Relaxed point defects in CdZn2Sn3N6 (Pna21)

Each is one defect in a periodic cell, named by the atoms that it adds and removes. Nearby atoms may have rearranged, and its site needn't be the most stable one. Unless it was free, the lattice is the bulk crystal's, which may come from another functional.

One Zn vacancy (Cd16N96Sn48Zn31, charge -2), relaxed in r2SCAN+rVV10:
191
Lattice="11.8249 0 0 5.9124 0 -11.081 0 20.5458 0" pbc="T T T"
Sn 12.355 0.861 -11.079
Zn 9.395 5.936 -11.08
Sn 9.386 9.394 -11.078
Zn 6.402 11.075 -11.072
Zn 12.315 11.057 -11.079
Cd 9.345 12.845 -11.078
Sn 6.409 14.532 -11.061
Sn 12.322 14.528 -11.062
Sn 9.366 16.29 -11.063
Sn 15.276 16.288 -11.064
Cd 6.393 17.961 -11.075
N 12.389 4.427 -9.059
N 6.48 0.684 -9.03
N 12.38 0.688 -9.02
N 9.206 2.506 -9.023
N 15.081 2.495 -9.032
N 6.467 4.409 -8.98
N 9.439 5.856 -9.046
N 15.336 5.852 -9.046
N 6.235 7.772 -9.021
N 12.145 7.774 -9.019
N 9.422 9.574 -9.02
N 15.346 9.574 -9.028
N 12.312 11.146 -9.024
N 6.402 11.152 -9.017
N 6.392 14.544 -8.985
N 12.304 14.542 -8.987
N 9.347 16.271 -8.987
N 15.259 16.269 -8.988
N 9.353 19.668 -9.024
N 15.269 19.667 -9.027
N 9.345 12.896 -8.804
N 15.256 12.896 -8.807
N 6.387 17.913 -8.801
N 12.299 17.916 -8.809
Cd 5.442 2.59 -8.396
Zn 8.377 0.813 -8.318
Zn 14.286 0.796 -8.313
Cd 11.35 2.576 -8.335
Sn 8.346 4.258 -8.338
Sn 14.287 4.252 -8.322
Sn 5.431 5.989 -8.337
Sn 11.33 6.014 -8.315
Cd 8.384 7.687 -8.326
Cd 14.312 7.694 -8.336
Zn 5.426 9.464 -8.312
Zn 11.327 9.471 -8.309
Sn 8.338 11.15 -8.297
Sn 14.253 11.145 -8.31
Sn 5.431 12.835 -8.293
Sn 11.346 12.832 -8.295
Zn 8.353 14.609 -8.298
Zn 14.265 14.608 -8.3
Zn 5.395 16.209 -8.299
Zn 11.308 16.209 -8.301
Sn 8.387 17.985 -8.296
Sn 14.3 17.984 -8.301
Sn 5.384 19.67 -8.31
Sn 11.29 19.664 -8.305
N 8.382 0.87 -6.258
N 14.29 0.865 -6.262
N 5.426 9.407 -6.252
N 11.332 9.404 -6.258
N 14.223 10.977 -6.253
N 8.302 14.698 -6.264
N 14.213 14.699 -6.266
N 5.344 16.117 -6.264
N 11.257 16.116 -6.267
N 5.354 19.839 -6.253
N 11.264 19.84 -6.251
N 8.41 4.269 -6.241
N 14.306 4.273 -6.247
N 5.423 6.018 -6.237
N 11.354 6.004 -6.242
N 8.313 10.975 -6.242
N 5.588 12.782 -6.231
N 11.502 12.779 -6.234
N 8.546 18.037 -6.234
N 14.457 18.036 -6.239
N 5.435 2.618 -6.074
N 11.361 2.623 -6.058
N 14.307 7.658 -6.065
N 8.398 7.646 -6.047
Sn 3.441 2.569 -5.552
Zn 6.433 4.343 -5.581
Zn 3.479 5.936 -5.552
Sn 6.438 0.895 -5.548
Sn 12.354 0.885 -5.536
Sn 9.356 2.573 -5.543
Zn 12.352 4.345 -5.539
Zn 9.392 5.914 -5.544
Sn 6.391 7.698 -5.538
Sn 12.309 7.703 -5.543
Sn 3.486 9.385 -5.539
Sn 9.398 9.379 -5.529
Zn 6.4 11.056 -5.535
Zn 12.312 11.053 -5.537
Cd 3.425 12.838 -5.543
Cd 9.34 12.839 -5.539
Sn 6.406 14.53 -5.519
Sn 12.319 14.529 -5.521
Sn 3.449 16.291 -5.521
Sn 9.363 16.29 -5.52
Cd 6.381 17.983 -5.545
Cd 12.294 17.982 -5.544
Zn 3.444 19.764 -5.539
Zn 9.354 19.766 -5.536
N 6.468 0.704 -3.49
N 12.379 0.701 -3.487
N 3.271 2.506 -3.502
N 9.196 2.501 -3.487
N 6.473 4.424 -3.529
N 12.401 4.444 -3.524
N 9.441 5.832 -3.525
N 3.52 5.854 -3.535
N 6.246 7.764 -3.474
N 12.151 7.765 -3.496
N 3.514 9.569 -3.483
N 9.432 9.562 -3.474
N 6.402 11.144 -3.481
N 12.313 11.145 -3.486
N 3.441 19.671 -3.487
N 9.357 19.669 -3.485
N 6.392 14.544 -3.444
N 12.303 14.544 -3.446
N 3.434 16.273 -3.446
N 9.345 16.271 -3.446
N 3.433 12.895 -3.27
N 9.344 12.891 -3.267
N 6.387 17.922 -3.273
N 12.3 17.92 -3.277
Zn 2.459 0.811 -2.768
Zn 8.377 0.805 -2.767
Cd 5.421 2.583 -2.774
Sn 8.37 4.252 -2.775
Sn 5.406 6.008 -2.769
Cd 2.475 7.681 -2.781
Cd 8.409 7.667 -2.768
Zn 5.422 9.464 -2.769
Zn 11.345 9.457 -2.754
Sn 2.426 11.147 -2.765
Sn 8.341 11.14 -2.76
Sn 5.433 12.831 -2.756
Sn 11.346 12.831 -2.755
Zn 2.441 14.608 -2.76
Zn 8.354 14.605 -2.758
Zn 5.396 16.213 -2.761
Zn 11.31 16.214 -2.761
Sn 2.472 17.988 -2.757
Sn 8.387 17.987 -2.757
Sn 5.38 19.674 -2.769
Sn 11.296 19.672 -2.758
Cd 11.37 2.612 -2.746
Sn 2.461 4.261 -2.744
Sn 11.33 6.011 -2.732
N 2.709 4.298 -0.751
N 8.366 0.838 -0.72
N 2.461 0.862 -0.718
N 8.372 4.253 -0.699
N 5.462 6.018 -0.695
N 11.198 6.167 -0.735
N 5.411 9.419 -0.715
N 11.362 9.446 -0.704
N 2.401 10.995 -0.709
N 8.314 10.974 -0.705
N 5.592 12.781 -0.695
N 11.5 12.792 -0.695
N 2.392 14.7 -0.725
N 8.304 14.694 -0.724
N 5.347 16.113 -0.727
N 11.256 16.111 -0.729
N 2.637 18.033 -0.696
N 8.539 18.029 -0.695
N 5.343 19.822 -0.713
N 11.281 19.788 -0.704
N 11.302 2.534 -0.55
N 5.454 2.586 -0.501
N 2.484 7.661 -0.508
N 8.38 7.666 -0.499
Sn 0.508 0.891 -0.012
Sn 9.365 2.549 -0.019
Sn 3.427 2.577 -0.01
Zn 6.417 4.323 -0.016
Zn 9.379 5.913 -0.002
Sn 0.469 7.681 -0.008
Sn 6.391 7.723 -0.001
Sn 9.42 9.379 -0.008
Cd 9.341 12.835 -0.001
Cd 6.381 17.976 -0.003
Zn 3.433 19.77 0.001
Zn 9.367 19.757 -0.006

Zn in place of one N atom (Cd16N95Sn48Zn33, charge +2, atomic moments summing to 0.7 μB), loosely relaxed in r2SCAN+rVV10:
192
Lattice="11.8249 0 0 5.9124 0 -11.081 0 20.5458 0" pbc="T T T"
Sn 9.365 2.556 -11.074
Sn 15.275 2.554 -11.073
Zn 6.451 4.315 -11.075
Zn 12.357 4.321 -11.059
Sn 12.298 7.694 -11.055
Sn 9.429 9.386 -11.066
Zn 12.309 11.084 -11.069
Cd 9.363 12.889 -11.063
Sn 12.314 14.549 -11.071
Zn 9.396 5.907 -11.045
Zn 15.319 5.891 -11.043
Sn 6.426 7.67 -11.019
Zn 5.58 10.661 -9.57
N 6.488 0.69 -9.036
N 12.394 0.702 -9.029
N 9.219 2.489 -9.014
N 15.119 2.509 -9.012
N 6.518 4.355 -9.046
N 12.402 4.428 -9.031
N 9.451 5.836 -9.018
N 15.37 5.839 -9.011
N 6.271 7.642 -8.958
N 12.181 7.769 -8.989
N 9.474 9.536 -9.012
N 15.494 9.697 -9.04
N 12.325 11.127 -9.012
N 12.247 14.541 -8.998
N 6.386 14.582 -9.02
N 9.331 16.269 -9.016
N 15.247 16.297 -9.011
N 9.358 19.67 -9.04
N 15.273 19.689 -9.04
N 9.293 12.842 -8.796
N 15.143 12.983 -8.804
N 6.383 17.925 -8.836
N 12.295 17.927 -8.832
Sn 8.246 11.07 -8.356
Zn 8.388 0.781 -8.313
Zn 14.296 0.794 -8.312
Cd 5.444 2.517 -8.306
Cd 11.368 2.558 -8.313
Sn 8.408 4.222 -8.283
Sn 14.286 4.236 -8.283
Sn 5.44 5.872 -8.252
Sn 11.346 6.005 -8.278
Cd 8.444 7.68 -8.269
Cd 14.305 7.666 -8.311
Zn 11.359 9.479 -8.268
Sn 14.243 11.207 -8.264
Sn 11.31 12.82 -8.303
Sn 5.346 12.946 -8.321
Zn 8.35 14.61 -8.318
Zn 14.189 14.7 -8.309
Zn 5.377 16.244 -8.315
Zn 11.281 16.23 -8.327
Sn 8.382 17.985 -8.32
Sn 14.292 18.01 -8.319
Sn 5.384 19.666 -8.32
Sn 11.293 19.67 -8.32
Zn 5.187 8.892 -7.978
N 8.388 0.874 -6.262
N 14.301 0.883 -6.263
N 8.296 10.955 -6.271
N 5.59 12.791 -6.275
N 8.299 14.715 -6.291
N 14.207 14.735 -6.287
N 5.337 16.124 -6.291
N 11.243 16.145 -6.299
N 8.536 18.051 -6.26
N 14.453 18.063 -6.258
N 5.355 19.848 -6.266
N 11.266 19.854 -6.266
N 8.402 4.265 -6.211
N 14.316 4.273 -6.212
N 5.443 5.979 -6.186
N 11.363 5.998 -6.203
N 11.345 9.409 -6.211
N 14.239 10.98 -6.215
N 11.5 12.787 -6.236
N 5.423 9.345 -6.134
N 5.452 2.625 -6.04
N 11.363 2.63 -6.042
N 8.42 7.631 -5.999
N 14.311 7.646 -6.044
Cd 9.309 12.848 -5.612
Cd 3.433 12.903 -5.58
Sn 12.311 14.568 -5.569
Cd 6.382 17.984 -5.559
Cd 12.295 17.992 -5.562
Sn 6.452 0.874 -5.542
Sn 12.363 0.881 -5.545
Sn 3.452 2.56 -5.527
Sn 9.364 2.551 -5.527
Zn 6.45 4.31 -5.503
Zn 12.356 4.325 -5.522
Zn 3.477 5.915 -5.509
Zn 9.409 5.899 -5.514
Sn 12.307 7.701 -5.51
Sn 3.46 9.377 -5.478
Sn 9.392 9.395 -5.522
Zn 6.404 11.085 -5.543
Zn 12.31 11.085 -5.528
Sn 6.411 14.552 -5.543
Sn 3.449 16.324 -5.539
Sn 9.355 16.309 -5.544
Zn 3.45 19.769 -5.547
Zn 9.361 19.756 -5.549
Sn 6.436 7.639 -5.446
N 6.481 0.706 -3.488
N 12.395 0.714 -3.49
N 3.294 2.515 -3.469
N 9.204 2.508 -3.468
N 6.491 4.427 -3.48
N 12.405 4.438 -3.491
N 9.449 5.84 -3.481
N 3.528 5.856 -3.481
N 6.398 11.152 -3.491
N 6.399 14.567 -3.471
N 12.318 14.593 -3.494
N 3.438 16.298 -3.467
N 9.35 16.291 -3.469
N 3.449 19.691 -3.498
N 9.36 19.686 -3.5
N 6.259 7.748 -3.405
N 12.157 7.779 -3.433
N 3.539 9.545 -3.447
N 9.434 9.577 -3.444
N 12.343 11.187 -3.424
N 9.311 12.923 -3.322
N 3.469 12.956 -3.319
N 6.387 17.929 -3.29
N 12.301 17.939 -3.292
Zn 11.354 9.508 -2.865
Sn 2.526 11.204 -2.853
Sn 11.308 12.927 -2.855
Zn 2.473 0.799 -2.772
Zn 8.384 0.793 -2.771
Cd 5.45 2.559 -2.773
Cd 11.362 2.569 -2.781
Cd 8.42 7.676 -2.759
Sn 8.337 11.183 -2.779
Sn 5.458 12.868 -2.765
Zn 2.443 14.654 -2.781
Zn 8.342 14.656 -2.776
Zn 5.392 16.23 -2.776
Zn 11.303 16.247 -2.783
Sn 2.473 18.006 -2.779
Sn 8.386 18.001 -2.78
Sn 5.385 19.672 -2.778
Sn 11.297 19.68 -2.782
Sn 8.384 4.244 -2.742
Sn 2.471 4.251 -2.748
Sn 5.417 5.992 -2.72
Sn 11.34 6.008 -2.738
Cd 2.49 7.684 -2.734
Zn 5.458 9.482 -2.747
N 2.52 10.999 -0.786
N 11.465 12.841 -0.777
N 2.391 14.702 -0.75
N 11.248 16.137 -0.753
N 2.476 0.878 -0.722
N 8.385 0.878 -0.721
N 2.491 4.273 -0.675
N 8.404 4.271 -0.669
N 11.355 6.014 -0.661
N 5.452 9.402 -0.699
N 8.312 11 -0.715
Zn 0.611 11.168 -0.663
N 5.598 12.788 -0.705
N 8.295 14.717 -0.742
N 5.341 16.126 -0.748
N 2.626 18.05 -0.718
N 8.539 18.058 -0.719
N 5.352 19.85 -0.724
N 11.264 19.856 -0.728
N 5.438 5.99 -0.65
N 5.452 2.628 -0.503
N 11.36 2.629 -0.509
N 8.406 7.619 -0.461
N 2.496 7.65 -0.467
N 11.381 9.481 -0.447
Sn 0.539 0.882 -0.007
Sn 6.448 0.878 -0.003
Sn 9.333 9.382 -0.035
Cd 9.32 12.883 -0.001
Sn 0.497 14.57 -0.014
Sn 3.448 16.309 -0.007
Sn 9.355 16.316 -0.004
Cd 0.469 17.996 -0.024
Cd 6.381 17.986 -0.022
Zn 3.448 19.758 -0.007
Zn 9.361 19.763 -0.008
